Relaxed point defects in Hf11N12 (P-1)

Each is one defect in a periodic cell, named by the atoms that it adds and removes. Nearby atoms may have rearranged, and its site needn't be the most stable one. Unless it was free, the lattice is the bulk crystal's, which may come from another functional.

One interstitial N atom (Hf44N49), relaxed in r2SCAN with the lattice free:
93
Lattice="1.5865 -7.9586 6.771 -7.9888 -1.5951 6.7765 -0.0116 -3.2168 -13.5518" pbc="T T T"
N -0.024 -3.224 -11.272
N -1.627 -4.811 -9.053
Hf -0.006 -6.381 -8.973
Hf 0.017 -3.231 -8.951
N 0.043 -9.549 -6.752
Hf -1.623 -8.148 -6.778
N -3.116 -6.54 -6.784
N -0.129 -6.441 -6.804
Hf -1.697 -4.805 -6.782
N -0.053 -3.143 -6.772
N -2.846 -2.855 -6.764
N -3.812 -3.875 -6.75
Hf -3.2 -9.636 -4.57
Hf -0.044 -9.601 -4.569
Hf -6.391 -6.382 -4.61
Hf -3.244 -6.403 -4.578
Hf 0.003 -6.347 -4.632
Hf -3.281 -3.285 -4.633
Hf 0.019 -3.225 -4.603
N -4.819 -8.01 -4.503
N -1.623 -7.996 -4.506
N -1.621 -4.79 -4.509
N -1.619 -11.179 -4.377
N -4.843 -4.831 -4.345
N -0.02 -6.391 -2.373
N -6.421 -9.594 -2.272
N -3.212 -9.594 -2.265
N -0.002 -9.554 -2.281
N -6.423 -6.412 -2.349
N -3.215 -6.404 -2.286
N -6.399 -3.207 -2.277
N -3.205 -3.21 -2.305
N -0.013 -3.201 -2.282
Hf -4.836 -11.223 -2.214
Hf -4.841 -7.97 -2.188
Hf -1.584 -7.94 -2.211
Hf -4.837 -4.864 -2.158
Hf -1.592 -4.82 -2.207
Hf -1.621 -1.572 -2.214
Hf -1.698 -11.262 -2.122
N -4.971 -11.104 0.001
Hf -3.208 -9.778 -0.005
Hf -6.417 -9.449 0
Hf 0.064 -9.312 -0.011
N -4.718 -8.061 -0.01
N -1.7 -8.004 -0.031
Hf -3.201 -6.396 -0.008
N -4.718 -4.739 0.024
N -1.686 -4.747 -0.006
Hf -6.38 -3.333 -0.009
Hf -0.018 -3.337 -0.003
Hf -3.195 -3.067 -0.004
N -1.531 -1.66 -0.007
Hf -0.016 -0.007 -0.004
Hf -4.769 -1.58 2.148
Hf -4.83 -11.221 2.212
N -3.204 -9.582 2.243
Hf -4.839 -7.961 2.17
Hf -1.574 -7.92 2.159
Hf -4.815 -4.822 2.201
Hf -1.583 -4.816 2.189
Hf -1.629 -1.57 2.205
N -6.415 -9.582 2.271
N 0.001 -9.549 2.276
N -6.407 -6.383 2.347
N -3.209 -6.389 2.275
N -6.397 -3.203 2.258
N -3.199 -3.201 2.265
N -0.013 -3.185 2.27
N -0.007 -6.377 2.35
N -1.615 -7.987 4.398
N -4.834 -1.633 4.351
Hf -6.401 -9.508 4.533
N -4.794 -7.977 4.479
N -4.809 -4.804 4.5
N -1.614 -4.79 4.5
Hf -3.19 -9.563 4.559
Hf -6.424 -6.416 4.607
Hf -3.187 -6.423 4.573
Hf -0.039 -6.404 4.612
Hf -6.378 -3.185 4.57
Hf -3.234 -3.193 4.565
N -3.27 -9.611 6.733
N -6.28 -9.585 6.759
Hf -4.784 -7.965 6.771
N -6.327 -6.334 6.793
N -3.275 -6.333 6.778
Hf -4.796 -4.658 6.77
N -6.476 -3.248 6.751
Hf -6.395 -9.509 8.996
Hf -6.428 -6.392 8.969
N -4.795 -7.959 9.055
N -6.413 -9.574 11.267
